Relaxed structures from a DFT study of a Ga vacancy near the interface of Al2O3 on GaN(0001)

They can include metastable forms and reference structures, such as a clean host or a free molecule. Learned potentials proposed many of the starting structures, and made any amorphous part.

A periodic cell (Al52Ga74H4N75O79, net moment 1 μB), relaxed in r2SCAN:
284
Lattice="11.4785 0 0 -0.4415 11.47 0 -0.3313 -0.3754 23.6772" pbc="T T T"
N 7.86 5.503 0.046
N 0.793 10.098 0.037
N 8.74 2.462 0.111
N 2.525 4.012 0.094
N 10.953 4.795 0.125
N 6.539 0.18 0.234
N 0.337 1.698 0.189
N 4.748 6.271 0.165
N 6.962 8.56 0.154
N 3.905 9.373 0.189
N 1.685 7.072 0.252
N 10.045 7.838 0.292
N 9.15 10.892 0.284
Ga 5.159 1.491 0.676
Ga 2.16 2.199 0.704
Ga 7.356 3.743 0.674
Ga 2.546 10.635 0.741
Ga 8.3 0.739 0.85
Ga 10.474 3.018 0.764
Ga 4.313 4.479 0.755
Ga 1.223 5.255 0.8
Ga 9.576 6.012 0.803
Ga 6.553 6.757 0.772
Ga 3.484 7.582 0.815
Ga 0.342 8.368 0.828
Ga 5.67 9.836 0.825
Ga 10.963 11.347 0.788
Ga 8.684 9.088 0.885
N 5.192 1.462 2.67
N 2.118 2.223 2.675
N 10.504 2.992 2.718
N 7.4 3.748 2.678
N 4.312 4.512 2.719
N 1.23 5.287 2.745
N 6.532 6.807 2.736
N 2.55 10.645 2.709
N 10.956 11.398 2.734
N 8.291 0.709 2.78
N 9.614 6.035 2.756
N 3.44 7.584 2.758
N 0.358 8.354 2.767
N 8.727 9.108 2.812
N 5.653 9.873 2.766
Ga 3.439 0.96 3.342
Ga 5.645 3.238 3.336
Ga 6.512 0.203 3.37
Ga 0.358 1.721 3.351
Ga 8.73 2.503 3.368
Ga 2.553 4.001 3.357
Ga 10.944 4.768 3.38
Ga 7.841 5.519 3.361
Ga 4.765 6.296 3.362
Ga 1.676 7.068 3.391
Ga 10.065 7.823 3.387
Ga 6.959 8.587 3.409
Ga 3.874 9.378 3.373
Ga 0.803 10.14 3.386
Ga 9.184 10.903 3.394
N 6.526 0.204 5.324
N 3.436 0.975 5.305
N 0.358 1.73 5.31
N 8.745 2.493 5.327
N 5.651 3.259 5.3
N 2.547 4.023 5.317
N 10.945 4.774 5.334
N 7.852 5.546 5.317
N 4.761 6.324 5.32
N 1.664 7.079 5.346
N 10.079 7.836 5.344
N 3.873 9.386 5.331
N 0.8 10.152 5.329
N 9.197 10.905 5.346
N 6.974 8.613 5.357
Ga 4.32 4.534 5.933
Ga -0.072 -0.045 5.975
Ga 8.299 0.704 5.962
Ga 5.201 1.481 5.95
Ga 2.114 2.243 5.969
Ga 10.513 2.989 5.973
Ga 7.417 3.765 5.956
Ga 1.223 5.291 5.977
Ga 9.618 6.048 5.955
Ga 6.533 6.821 5.961
Ga 3.432 7.598 5.956
Ga 0.359 8.383 5.971
Ga 8.756 9.115 5.968
Ga 5.641 9.894 5.971
Ga 2.556 10.671 5.97
N -0.054 -0.031 7.927
N 8.311 0.684 7.918
N 5.206 1.496 7.897
N 2.113 2.266 7.928
N 10.52 2.983 7.933
N 7.434 3.774 7.909
N 4.318 4.56 7.88
N 1.203 5.307 7.95
N 9.62 6.054 7.909
N 6.538 6.843 7.911
N 3.404 7.614 7.916
N 0.373 8.433 7.935
N 8.792 9.106 7.928
N 5.64 9.901 7.926
N 2.56 10.697 7.922
Ga 8.747 2.471 8.545
Ga 5.648 3.285 8.509
Ga 4.755 6.351 8.51
Ga 1.632 7.111 8.532
Ga 10.123 7.814 8.526
Ga 7.002 8.641 8.525
Ga 3.858 9.403 8.547
Ga 6.527 0.23 8.56
Ga 3.448 1.01 8.576
Ga 0.371 1.73 8.622
Ga 2.57 4.046 8.553
Ga 10.9 4.768 8.584
Ga 7.854 5.566 8.564
Ga 9.231 10.902 8.556
Ga 0.825 10.207 8.665
N 5.646 3.327 10.431
N 4.704 6.423 10.435
N 6.52 0.261 10.508
N 3.436 1.044 10.523
N 8.742 2.442 10.485
N 2.579 4.097 10.518
N 7.84 5.591 10.525
N 1.364 7.15 10.542
N 10.392 7.663 10.511
N 7.076 8.688 10.456
N 3.787 9.437 10.492
N 9.361 10.864 10.493
N 0.393 1.683 10.608
N 10.849 4.701 10.553
N 0.248 8.077 10.879
Ga 7.416 3.753 11.058
Ga 4.377 4.627 11.083
Ga 1.136 5.262 11.051
Ga 6.5 6.91 11.083
Ga 3.35 7.682 11.146
Ga 8.922 9.103 11.088
Ga 5.65 9.934 11.059
Ga 2.463 10.742 11.143
Ga 8.345 0.64 11.167
Ga 5.192 1.575 11.173
Ga 2.145 2.311 11.217
Ga 10.479 2.896 11.16
Ga -0.302 11.239 11.175
Ga 9.585 5.979 11.331
H 8.397 0.511 12.693
O 6.612 7.387 12.844
O 4.835 1.975 12.933
O 7.33 3.391 12.876
O 4.781 4.802 12.917
O 1.053 5.068 12.87
O 3.836 7.491 12.905
O 9.158 8.915 12.889
O 5.357 9.956 12.865
O -0.127 10.719 12.978
O 2.588 10.919 13.04
O 1.848 2.525 13.06
O 10.378 3.008 13.081
O 9.032 6.083 13.139
O 0.215 7.844 13.65
Al 8.191 7.669 13.687
Al 5.616 3.338 13.75
Al 0.472 3.611 13.83
Al 5.309 8.351 13.817
Al 8.721 2.898 13.892
Al 4.184 10.851 13.898
Al 4.004 6.05 13.951
Al 10.699 9.252 13.977
Al 0.823 6.35 14.077
Al 1.612 -0.205 14.275
Al 2.828 2.484 14.563
O 8.63 1.309 14.714
O 2.443 6.106 14.834
O -0.334 5.148 14.868
O 6.961 8.617 14.857
O 4.227 9.398 14.949
O 5.503 0.442 14.988
O 0.349 0.903 15.028
O 4.127 3.652 15.008
Al 9.284 5.695 14.953
O 5.09 6.865 15.043
O 9.484 10.215 15.147
O 3.002 0.826 15.22
O 6.629 2.947 15.232
O 8.947 3.972 15.223
O 9.438 7.531 15.158
Al 10.122 0.485 15.327
O 0.783 9.873 15.309
O 1.353 3.187 15.408
Al 7.003 1.138 15.564
O 7.462 5.871 15.722
Al 8.005 9.607 15.92
Al 6.498 7.31 16.136
Al 7.434 4.164 16.34
Al 4.475 0.826 16.482
O 7.288 11.076 16.517
Al 0.603 1.936 16.608
Al 2.389 6.449 16.567
Al 4.027 9.126 16.638
Al -0.205 4.978 16.655
O 10.324 1.334 16.849
Al 4.346 3.961 16.75
O 2.527 8.195 16.841
Al 0.979 9.194 16.885
O 9.702 5.777 16.999
O 0.738 6.351 16.985
Al 9.575 7.567 17.032
O 7.939 8.287 17.127
O 6.136 1.386 17.186
O 3.818 2.361 17.283
O 5.285 8.026 17.344
O 5.914 4.472 17.421
O 10.775 8.85 17.404
O 3.938 10.73 17.434
O -0.107 3.464 17.531
O 3.253 5.205 17.469
O 8.494 3.759 17.809
Al 7.161 0.329 18.047
Al 9.594 2.416 18.019
O 1.498 1.354 18.076
O 1.557 9.858 18.498
Al 9.048 5.311 18.712
O 8.493 1.153 18.753
Al 3.303 2.314 18.968
O 9.691 7.209 19.012
Al 5.055 7.664 19.064
Al 10.265 9.268 19.093
Al 1.515 -0.022 19.207
Al 5.882 4.624 19.236
O 5.896 10.762 19.216
O 2.111 3.65 19.348
Al 4.075 10.642 19.335
O -0.639 10.987 19.303
Al 0.29 3.432 19.412
Al 2.919 5.299 19.391
O 3.734 8.801 19.43
O 8.679 10.092 19.36
O 10.562 2.148 19.532
O 10.698 4.929 19.476
O 4.643 6.003 19.468
O 1.678 6.629 19.489
O 3.385 0.603 19.598
Al 9.849 0.461 19.681
O 4.788 3.26 19.695
O 7.53 5.192 19.724
Al 1.931 8.436 19.655
Al -0.197 6.648 19.807
Al 7.103 9.662 19.85
O 6.484 8.072 19.939
O 0.105 8.488 20.076
O 1.565 -0.27 21.142
O 0.529 3.601 21.332
O 3.035 5.115 21.315
O 3.972 10.622 21.319
O 9.307 0.613 21.416
O 6.721 2.077 21.358
O 5.803 4.761 21.541
O 2.027 8.657 21.478
O 3.396 2.277 21.572
Al 5.229 2.93 21.57
O 8.957 3.85 21.591
O 10.783 6.313 21.56
O 7.227 9.75 21.626
Al 3.159 0.453 21.673
Al 7.6 5.127 21.657
O 8.017 6.917 21.734
O 4.821 7.644 21.755
O 10.023 9.259 21.751
Al 0.463 9.596 21.759
Al 8.343 2.123 21.894
Al 2.227 3.629 21.884
Al 10.603 4.517 21.913
Al 6.623 8.064 21.887
Al 4.472 5.894 21.971
Al 3.658 9.007 22.006
Al 9.629 7.522 22.139
Al 8.749 10.465 22.141
H -0.011 1.304 22.844
H 6.241 -0.222 22.89
H 1.351 6.724 22.909
N 3.093 0.516 23.656
N 5.258 2.871 23.66

A periodic cell (Al52Ga74H4N75O79, charge +4, net moment 1 μB), relaxed in r2SCAN:
284
Lattice="11.4785 0 0 -0.4415 11.47 0 -0.3313 -0.3754 23.6772" pbc="T T T"
N 7.881 5.498 0.048
N 8.76 2.459 0.101
N 2.538 4.011 0.098
N 0.815 10.094 0.051
N 6.557 0.18 0.242
N 0.353 1.7 0.196
N 10.969 4.794 0.161
N 4.767 6.267 0.176
N 6.986 8.559 0.167
N 3.931 9.369 0.225
N 1.7 7.074 0.273
N 10.065 7.84 0.29
N 9.177 10.905 0.268
Ga 5.178 1.489 0.684
Ga 2.173 2.2 0.711
Ga 7.373 3.74 0.671
Ga 8.317 0.739 0.843
Ga 10.486 3.012 0.777
Ga 4.328 4.475 0.754
Ga 1.244 5.257 0.816
Ga 9.588 6.022 0.815
Ga 6.572 6.757 0.775
Ga 3.501 7.578 0.83
Ga 0.355 8.37 0.844
Ga 5.695 9.84 0.84
Ga 2.564 10.634 0.755
Ga 10.984 11.35 0.79
Ga 8.709 9.099 0.88
N 5.192 1.471 2.678
N 2.117 2.23 2.686
N 10.502 2.998 2.733
N 7.401 3.755 2.679
N 4.315 4.517 2.721
N 6.536 6.816 2.741
N 2.548 10.653 2.724
N 10.959 11.408 2.743
N 8.292 0.723 2.78
N 1.236 5.294 2.76
N 9.615 6.053 2.78
N 3.446 7.591 2.774
N 0.358 8.363 2.796
N 8.733 9.122 2.825
N 5.657 9.887 2.781
Ga 3.438 0.969 3.342
Ga 5.645 3.245 3.331
Ga 6.514 0.218 3.368
Ga 0.358 1.73 3.355
Ga 8.726 2.513 3.367
Ga 2.557 4.004 3.354
Ga 10.948 4.775 3.369
Ga 7.836 5.525 3.35
Ga 4.77 6.3 3.355
Ga 1.684 7.074 3.387
Ga 10.064 7.84 3.395
Ga 6.956 8.597 3.395
Ga 3.876 9.391 3.368
Ga 0.802 10.156 3.392
Ga 9.184 10.927 3.381
N 6.511 0.229 5.336
N 3.417 0.987 5.316
N 0.339 1.744 5.33
N 8.726 2.518 5.343
N 5.634 3.273 5.305
N 2.535 4.032 5.325
N 10.937 4.789 5.337
N 7.832 5.561 5.322
N 4.762 6.337 5.323
N 3.856 9.412 5.337
N 9.175 10.947 5.35
N 1.667 7.089 5.356
N 10.06 7.866 5.416
N 6.947 8.635 5.36
N 0.78 10.176 5.359
Ga 5.176 1.499 5.939
Ga 7.388 3.783 5.947
Ga 4.306 4.55 5.918
Ga 9.594 6.034 5.906
Ga 3.444 7.618 5.932
Ga 0.388 8.396 5.936
Ga 8.701 9.181 5.916
Ga 11.375 -0.023 5.98
Ga 8.272 0.737 5.964
Ga 2.098 2.254 5.963
Ga 10.495 3.01 5.964
Ga 1.217 5.3 5.96
Ga 6.522 6.843 5.952
Ga 5.616 9.924 5.96
Ga 2.544 10.69 5.971
N 8.267 0.725 7.949
N 5.151 1.516 7.9
N 2.075 2.272 7.941
N 10.484 3.033 7.946
N 7.388 3.811 7.918
N 4.29 4.585 7.876
N 1.183 5.323 7.946
N 9.59 6.081 7.923
N 6.537 6.885 7.926
N 3.424 7.644 7.893
N 8.725 9.19 7.939
N 5.605 9.942 7.937
N -0.115 -0.014 7.968
N 0.364 8.421 7.992
N 2.51 10.7 7.956
Ga 10.048 7.882 8.127
Ga 8.706 2.521 8.521
Ga 5.599 3.3 8.488
Ga 2.548 4.056 8.526
Ga 4.751 6.365 8.484
Ga 1.686 7.104 8.513
Ga 6.947 8.686 8.521
Ga 3.832 9.422 8.539
Ga 6.471 0.272 8.552
Ga 3.403 1.014 8.576
Ga 0.324 1.764 8.597
Ga 10.893 4.815 8.565
Ga 7.823 5.59 8.553
Ga 0.766 10.226 8.604
Ga 9.173 10.962 8.599
N 5.567 3.322 10.427
N 4.775 6.4 10.418
N 6.417 0.325 10.523
N 3.361 1.025 10.549
N 8.69 2.533 10.478
N 2.567 4.066 10.497
N 7.803 5.596 10.542
N 1.876 6.919 10.455
N 6.95 8.757 10.484
N 3.772 9.452 10.516
N 0.303 1.777 10.595
N 10.835 4.821 10.576
O 0.779 10.456 10.592
N 9.217 10.976 10.598
N 10.452 7.825 10.804
Ga 7.302 3.756 11.036
Ga 10.424 2.981 11.146
Ga 4.336 4.639 11.073
Ga 1.185 5.253 11.071
Ga 6.492 6.927 11.075
Ga 5.542 10.011 11.075
Ga 8.186 0.8 11.165
Ga 5.077 1.615 11.193
Ga 2.083 2.32 11.176
Ga 3.503 7.664 11.155
N -0.04 8.115 11.209
Ga 2.538 10.743 11.22
Ga -0.137 0.073 11.387
Ga 8.466 9.449 11.363
Ga 9.419 5.683 11.506
H 8.228 0.583 12.688
O 6.603 7.371 12.835
O 7.244 3.39 12.855
O 4.717 4.794 12.918
O 0.989 5.123 12.876
O 3.888 7.532 12.94
O 9.117 8.851 12.933
O 5.388 9.993 12.92
O 4.654 2.003 12.98
O 1.75 2.567 12.987
O 10.299 3.033 13.073
O 9.007 6.044 13.242
O 2.563 10.86 13.161
O -0.01 0.039 13.43
Al 8.123 7.592 13.729
O 0.231 7.874 13.686
Al 5.548 3.342 13.769
Al 0.41 3.671 13.811
Al 8.611 2.883 13.909
Al 5.333 8.322 13.868
Al 4.004 6.062 13.954
Al 4.208 10.791 13.984
Al 0.83 6.356 14.137
Al 1.168 11.154 14.275
Al 2.821 2.493 14.411
Al 10.537 8.9 14.461
O 8.592 1.239 14.678
O 2.458 6.117 14.828
Al 10.172 0.386 14.867
O -0.357 5.158 14.893
O 6.975 8.519 14.88
O 4.125 3.593 15.033
O 4.306 9.383 15.033
O 5.227 0.564 15.1
Al 9.291 5.652 15.076
O 5.111 6.808 15.065
O 6.658 2.888 15.176
O 8.952 3.92 15.232
O 9.512 7.542 15.212
O 9.395 10.164 15.193
O 2.304 0.963 15.315
O 1.368 3.25 15.3
O 0.59 9.881 15.346
Al 6.939 1.089 15.534
O 7.503 5.827 15.738
Al 7.934 9.548 15.977
O 10.861 1.319 16.216
Al 6.489 7.227 16.194
Al 7.451 4.072 16.361
O 7.018 10.947 16.377
Al 1.048 1.984 16.59
Al 2.427 6.478 16.567
Al -0.149 4.985 16.689
Al 4.072 9.128 16.734
Al 4.645 0.864 16.782
Al 4.342 3.954 16.77
O 2.538 8.237 16.787
O 0.747 6.414 16.897
Al 0.977 9.179 16.948
O 9.709 5.737 17.044
O 6.277 1.431 17.245
Al 9.569 7.53 17.232
O 7.926 8.223 17.156
O 3.82 2.341 17.332
O 5.945 4.414 17.415
O 3.254 5.202 17.45
O 5.295 7.975 17.373
O 10.771 8.853 17.414
O 0.012 3.408 17.453
O 4.017 10.735 17.522
Al 9.908 2.28 17.658
O 8.622 3.554 17.724
Al 7.291 0.25 17.982
O 8.861 0.908 18.217
O 1.604 1.379 18.193
O 1.603 9.846 18.499
Al 9.084 5.027 18.701
Al 3.315 2.304 19.078
O 9.766 7.29 19.062
Al 5.093 7.641 19.111
Al 10.312 9.243 19.162
O 6.01 10.801 19.235
Al 1.584 -0.055 19.265
O 2.131 3.672 19.348
Al 5.901 4.596 19.26
O -0.571 10.963 19.298
O 10.607 2.11 19.358
Al 0.325 3.403 19.424
O 10.773 4.922 19.378
Al 2.943 5.303 19.411
O 4.671 5.976 19.447
O 1.712 6.637 19.449
O 3.786 8.808 19.424
O 8.721 10.076 19.357
Al 4.184 10.637 19.45
Al 9.915 0.447 19.595
O 3.477 0.571 19.637
O 4.809 3.243 19.7
O 7.584 5.098 19.675
Al 1.988 8.433 19.693
Al -0.161 6.642 19.823
O 6.531 8.061 19.947
Al 7.163 9.643 19.881
O 0.184 8.488 20.118
O 1.626 -0.297 21.155
O 9.302 0.624 21.312
O 6.76 2.092 21.315
O 0.528 3.572 21.323
O 3.055 5.115 21.319
O 4.046 10.604 21.366
O 3.393 2.274 21.538
O 5.836 4.766 21.511
O 10.8 6.276 21.548
O 2.093 8.642 21.505
Al 5.261 2.925 21.58
O 9.004 3.843 21.575
O 7.269 9.737 21.644
Al 3.203 0.441 21.709
Al 7.636 5.112 21.669
O 8.044 6.895 21.723
O 10.053 9.254 21.731
O 4.857 7.63 21.75
Al 0.51 9.573 21.783
Al 8.37 2.123 21.889
Al 2.235 3.63 21.894
Al 6.66 8.052 21.909
Al 10.632 4.5 21.971
Al 4.496 5.884 21.99
Al 9.654 7.511 22.131
Al 3.708 8.991 22.059
Al 8.79 10.483 22.117
H 6.254 -0.231 22.898
H 0.008 1.313 22.851
H 1.37 6.729 22.93
N 5.275 2.868 23.645
N 3.114 0.517 23.669

A periodic cell (Al52Ga74H4N75O79, charge +2, net moment 1 μB), relaxed in r2SCAN:
284
Lattice="11.4785 0 0 -0.4415 11.47 0 -0.3313 -0.3754 23.6772" pbc="T T T"
N 7.882 5.495 0.044
N 0.817 10.094 0.046
N 8.762 2.455 0.103
N 2.539 4.007 0.098
N 10.973 4.791 0.148
N 6.559 0.177 0.246
N 0.355 1.697 0.199
N 4.77 6.265 0.175
N 6.987 8.555 0.163
N 3.933 9.367 0.225
N 1.703 7.071 0.266
N 10.067 7.837 0.28
N 9.179 10.903 0.262
Ga 5.179 1.487 0.694
Ga 2.175 2.197 0.72
Ga 7.375 3.739 0.68
Ga 10.489 3.013 0.782
Ga 4.328 4.474 0.762
Ga 1.243 5.256 0.82
Ga 9.592 6.019 0.813
Ga 6.574 6.754 0.783
Ga 3.501 7.575 0.836
Ga 0.358 8.368 0.842
Ga 5.697 9.835 0.849
Ga 2.564 10.631 0.763
Ga 10.984 11.347 0.798
Ga 8.321 0.734 0.852
Ga 8.712 9.096 0.88
N 5.192 1.469 2.682
N 2.118 2.228 2.689
N 10.503 2.999 2.733
N 7.401 3.754 2.681
N 4.314 4.517 2.723
N 6.536 6.815 2.744
N 2.547 10.651 2.727
N 10.958 11.404 2.746
N 8.294 0.718 2.783
N 1.234 5.295 2.758
N 9.615 6.049 2.766
N 3.444 7.59 2.774
N 0.358 8.363 2.781
N 8.732 9.121 2.812
N 5.658 9.883 2.784
Ga 5.643 3.245 3.344
Ga 6.515 0.214 3.382
Ga 3.437 0.966 3.357
Ga 0.356 1.728 3.366
Ga 8.727 2.511 3.378
Ga 2.554 4.007 3.368
Ga 10.944 4.78 3.386
Ga 7.842 5.527 3.366
Ga 4.768 6.301 3.37
Ga 1.676 7.078 3.404
Ga 10.065 7.838 3.401
Ga 6.963 8.597 3.414
Ga 3.875 9.388 3.384
Ga 0.8 10.147 3.41
Ga 9.184 10.917 3.401
N 6.51 0.227 5.341
N 3.416 0.985 5.324
N 0.337 1.744 5.332
N 8.724 2.514 5.343
N 5.631 3.272 5.308
N 2.531 4.036 5.328
N 10.93 4.798 5.341
N 7.835 5.563 5.326
N 4.752 6.34 5.326
N 3.858 9.41 5.343
N 1.653 7.098 5.356
N 10.058 7.863 5.369
N 6.956 8.636 5.368
N 0.777 10.166 5.364
N 9.174 10.934 5.359
Ga 4.303 4.552 5.935
Ga 11.377 -0.027 5.994
Ga 8.275 0.729 5.978
Ga 5.177 1.499 5.957
Ga 2.096 2.258 5.978
Ga 10.493 3.018 5.974
Ga 7.39 3.785 5.958
Ga 1.211 5.314 5.985
Ga 9.599 6.065 5.951
Ga 6.517 6.843 5.964
Ga 3.423 7.619 5.96
Ga 0.351 8.386 5.995
Ga 8.729 9.152 5.966
Ga 5.621 9.918 5.977
Ga 2.538 10.683 5.99
N 5.155 1.517 7.912
N 2.075 2.278 7.946
N 10.481 3.031 7.941
N 7.384 3.804 7.918
N 4.288 4.584 7.883
N 1.179 5.337 7.947
N 9.583 6.088 7.922
N 6.521 6.882 7.924
N 3.403 7.649 7.904
N 8.737 9.173 7.946
N 5.607 9.943 7.946
N -0.11 -0.012 7.969
N 8.267 0.725 7.955
N 0.337 8.425 7.981
N 2.512 10.701 7.963
Ga 10.047 7.867 8.446
Ga 8.707 2.523 8.537
Ga 5.598 3.304 8.512
Ga 2.535 4.074 8.544
Ga 4.73 6.375 8.503
Ga 6.956 8.681 8.525
Ga 6.474 0.27 8.575
Ga 3.401 1.016 8.589
Ga 0.32 1.766 8.605
Ga 10.889 4.822 8.576
Ga 7.819 5.589 8.557
Ga 1.658 7.127 8.613
Ga 3.832 9.417 8.56
Ga 0.763 10.205 8.622
Ga 9.177 10.951 8.597
N 5.579 3.331 10.449
N 4.742 6.419 10.428
N 6.43 0.32 10.548
N 8.693 2.527 10.485
N 2.555 4.082 10.502
N 7.786 5.594 10.532
N 1.686 7.074 10.515
N 10.154 7.699 10.54
N 6.986 8.741 10.482
N 3.796 9.449 10.529
N 3.377 1.043 10.557
N 0.295 1.797 10.594
N 10.838 4.822 10.564
O 0.816 10.53 10.571
N 9.23 10.961 10.594
Ga 7.329 3.78 11.049
Ga 1.185 5.355 11.033
N -0.314 8.176 11.03
Ga 10.424 3.03 11.136
Ga 4.322 4.654 11.066
Ga 6.467 6.919 11.056
Ga 3.375 7.647 11.14
Ga 5.58 9.984 11.082
Ga 8.216 0.776 11.169
Ga 5.086 1.627 11.207
Ga 2.079 2.343 11.156
Ga 2.564 10.748 11.209
Ga 8.63 9.309 11.263
Ga -0.127 0.083 11.362
Ga 9.474 5.923 11.377
H 8.284 0.632 12.698
O 6.578 7.371 12.822
O 7.248 3.375 12.87
O 4.72 4.801 12.92
O 1.018 5.115 12.856
O 3.862 7.526 12.932
O 5.391 9.986 12.929
O 4.625 2.029 13.01
O 1.758 2.552 12.978
O 9.12 8.872 12.966
O 10.328 3.014 13.078
O 9.002 6.071 13.201
O 2.575 10.877 13.161
O -0.004 0.051 13.438
Al 8.105 7.595 13.691
Al 5.559 3.363 13.769
Al 0.438 3.669 13.778
O 0.273 7.909 13.76
Al 5.311 8.311 13.842
Al 8.654 2.88 13.878
Al 3.985 6.063 13.946
Al 4.209 10.781 13.979
Al 0.841 6.363 14.085
Al 1.181 11.176 14.27
Al 2.863 2.496 14.37
Al 10.492 8.894 14.399
O 8.607 1.256 14.703
O 2.443 6.11 14.841
Al 10.191 0.384 14.856
O -0.352 5.184 14.876
O 6.967 8.511 14.873
O 4.127 3.62 15.036
Al 9.29 5.664 15.005
O 4.29 9.374 15.03
O 5.24 0.552 15.094
O 5.096 6.804 15.063
O 6.635 2.892 15.201
O 8.952 3.932 15.205
O 9.504 7.542 15.219
O 9.405 10.168 15.205
O 2.338 0.985 15.313
O 1.377 3.257 15.285
O 0.618 9.949 15.378
Al 6.945 1.097 15.53
O 7.499 5.826 15.727
Al 7.938 9.539 15.958
O 10.877 1.313 16.217
Al 6.484 7.226 16.172
Al 7.464 4.078 16.34
O 7.021 10.939 16.366
Al 1.071 1.985 16.564
Al 2.404 6.458 16.575
Al -0.165 4.968 16.656
Al 4.059 9.112 16.724
Al 4.642 0.856 16.765
Al 4.358 3.96 16.764
O 2.523 8.219 16.802
Al 0.98 9.202 16.936
O 9.701 5.724 17.048
O 0.752 6.35 16.997
Al 9.573 7.521 17.205
O 7.927 8.228 17.157
O 6.274 1.413 17.25
O 3.837 2.343 17.329
O 0.011 3.402 17.449
O 5.959 4.416 17.421
O 5.293 7.971 17.368
O 10.786 8.84 17.41
O 3.274 5.203 17.461
O 4.013 10.725 17.515
Al 9.921 2.26 17.64
O 8.629 3.532 17.706
Al 7.295 0.232 17.968
O 8.865 0.894 18.214
O 1.617 1.38 18.184
O 1.613 9.848 18.504
Al 9.087 5.005 18.682
Al 3.318 2.301 19.063
O 9.773 7.296 19.055
Al 5.096 7.636 19.101
Al 10.319 9.227 19.147
O 6.015 10.786 19.228
Al 1.587 -0.054 19.258
O 10.615 2.097 19.35
O 2.135 3.667 19.345
Al 5.908 4.59 19.256
O -0.566 10.956 19.29
Al 0.326 3.398 19.407
O 10.759 4.905 19.399
Al 2.951 5.297 19.408
O 3.792 8.802 19.426
O 8.73 10.068 19.364
Al 4.185 10.631 19.438
O 4.68 5.973 19.457
O 1.726 6.631 19.481
Al 9.919 0.437 19.589
O 3.485 0.572 19.635
O 4.812 3.24 19.703
O 7.594 5.082 19.673
Al 1.991 8.43 19.69
Al -0.158 6.634 19.804
O 6.531 8.051 19.946
Al 7.169 9.63 19.872
O 0.189 8.486 20.117
O 1.627 -0.292 21.151
O 9.304 0.62 21.308
O 6.76 2.086 21.319
O 0.534 3.561 21.318
O 3.066 5.101 21.321
O 4.05 10.603 21.362
O 3.399 2.268 21.545
O 5.843 4.762 21.513
O 10.806 6.275 21.54
O 2.097 8.649 21.504
Al 5.262 2.923 21.584
O 9.006 3.834 21.577
O 7.271 9.731 21.637
Al 3.207 0.438 21.71
Al 7.642 5.106 21.671
O 8.047 6.89 21.717
O 10.057 9.252 21.73
O 4.859 7.627 21.752
Al 0.512 9.573 21.779
Al 8.371 2.117 21.894
Al 2.238 3.622 21.897
Al 6.662 8.047 21.909
Al 10.638 4.497 21.956
Al 4.501 5.88 21.991
Al 9.66 7.507 22.124
Al 3.711 8.99 22.06
Al 8.792 10.478 22.114
H 6.255 -0.233 22.902
H 0.011 1.31 22.854
H 1.374 6.723 22.922
N 5.276 2.865 23.647
N 3.116 0.513 23.67
